Relaxed structures: Zn0.375Cd0.625Se/Zn0.5625Cd0.4375S0.625Se0.375 on InP(001)

Each layer is strained to the substrate's lattice, and an alloy is one quasirandom cell.

Bulk Zn0.5625Cd0.4375S0.625Se0.375, strained in its (001) plane (7 Cd, 10 S, 6 Se and 9 Zn atoms), relaxed in r2SCAN+rVV10:
32
Lattice="8.3226 0 0 0 8.3226 0 0 0 10.7707" pbc="T T T"
Zn 4.137 4.297 0.745
Zn 4.129 8.228 0.72
Cd 0.025 4.211 0.806
Zn 0.039 8.277 0.776
S 2.098 8.182 1.944
Se 6.226 8.307 2.038
S 2.219 4.314 2.112
Se 6.114 4.177 2.219
Cd 2.161 2.031 3.313
Zn 6.155 2.008 3.422
Zn 2.11 6.313 3.361
Zn 6.22 6.313 3.46
S 0.018 6.356 4.572
S 4.144 6.379 4.613
Se 8.228 1.977 4.725
S 4.261 1.944 4.763
Cd 4.207 4.211 5.949
Cd 8.274 4.279 6.038
Zn 8.289 8.202 6.016
Zn 4.191 8.265 5.991
S 2.098 8.276 7.131
S 2.105 4.178 7.347
S 6.211 8.157 7.275
S 6.209 4.295 7.505
Cd 2.117 2 8.621
Cd 6.203 2.001 8.67
Cd 2.176 6.297 8.724
Zn 6.149 6.292 8.738
Se 8.224 6.355 10.062
Se 0.022 1.974 10.194
S 4.271 6.264 10.176
Se 4.134 2.093 10.306

A superlattice of the two layers (24 Cd, 15 S, 33 Se and 24 Zn atoms), relaxed in r2SCAN:
96
Lattice="8.3226 0 0 0 8.3226 0 0 0 34.2154" pbc="T T T"
Zn 0.017 8.293 0.744
Cd 4.178 0.016 0.835
Cd 0.011 4.209 0.781
Cd 4.18 4.155 0.768
Se 1.959 0.107 2.258
Se 6.395 0.087 2.265
Se 2.097 4.055 2.383
Se 6.253 4.065 2.395
Zn 2.048 2.045 3.788
Zn 6.302 2.039 3.78
Cd 2.047 6.283 3.781
Cd 6.292 6.281 3.808
Se 4.174 1.947 5.099
Se 0.012 2.073 5.235
Se 4.162 6.336 5.325
Se 0.017 6.228 5.439
Zn 0.013 0.034 6.67
Zn 4.166 0.037 6.665
Zn 0.016 4.101 6.689
Cd 4.167 4.078 6.688
Se 2.085 0.018 8.019
Se 6.252 0.015 8.007
Se 6.374 4.155 8.147
Se 1.967 4.155 8.159
Cd 2.018 2.034 9.706
Cd 6.303 2.034 9.691
Cd 2.019 6.3 9.713
Cd 6.298 6.298 9.7
Se 4.165 2.088 11.202
Se 4.163 6.234 11.26
Se 8.314 1.952 11.382
Se 8.312 6.378 11.441
Cd 4.158 0.031 12.825
Cd 4.164 4.126 12.85
Zn 8.301 0.041 12.917
Cd 8.304 4.136 12.858
Se 1.993 0.119 14.339
Se 6.306 0.128 14.367
Se 2.079 4.045 14.453
Se 6.227 4.039 14.486
Cd 2.076 6.277 15.839
Zn 2.088 2.049 15.877
Zn 6.217 2.049 15.929
Cd 6.22 6.281 15.86
Se 0.014 1.982 17.247
Se 4.124 2.084 17.322
Se 8.316 6.326 17.418
Se 4.14 6.24 17.46
Zn 0.049 0.031 18.747
Zn 4.08 0.024 18.721
Cd 0.03 4.108 18.817
Zn 4.091 4.153 18.782
Se 6.218 0.032 20.015
S 2.074 8.257 19.985
Se 6.105 4.141 20.219
S 2.195 4.259 20.17
Zn 2.102 6.323 21.347
Zn 6.215 6.325 21.416
Cd 2.135 2.03 21.454
Zn 6.153 2.003 21.473
S 0.003 6.365 22.581
S 4.147 6.383 22.609
S 4.271 1.95 22.835
Se 8.195 1.981 22.822
Cd 4.207 4.237 23.999
Zn 4.191 8.248 24.028
Cd 8.266 4.31 24.095
Zn 8.283 8.186 24.077
S 2.102 8.27 25.187
S 6.201 8.152 25.337
S 2.104 4.179 25.408
S 6.202 4.298 25.575
Cd 2.126 1.995 26.697
Cd 6.2 1.995 26.751
Cd 2.182 6.296 26.798
Zn 6.145 6.296 26.806
Se 8.223 6.373 28.124
Se 0.026 1.951 28.28
S 4.275 6.265 28.257
Se 4.137 2.083 28.408
Cd 0.027 4.218 29.615
Zn 4.15 4.307 29.619
Zn 4.136 8.209 29.602
Zn 0.034 8.258 29.661
S 2.101 8.147 30.837
S 2.206 4.346 30.943
Se 6.228 8.286 30.956
Se 6.147 4.209 31.07
Cd 2.161 2.055 32.102
Zn 6.173 2.048 32.273
Zn 2.111 6.285 32.288
Zn 6.253 6.291 32.404
Se 8.265 1.99 33.556
S 4.244 2.061 33.553
S 4.149 6.273 33.56
S 0.044 6.36 33.585
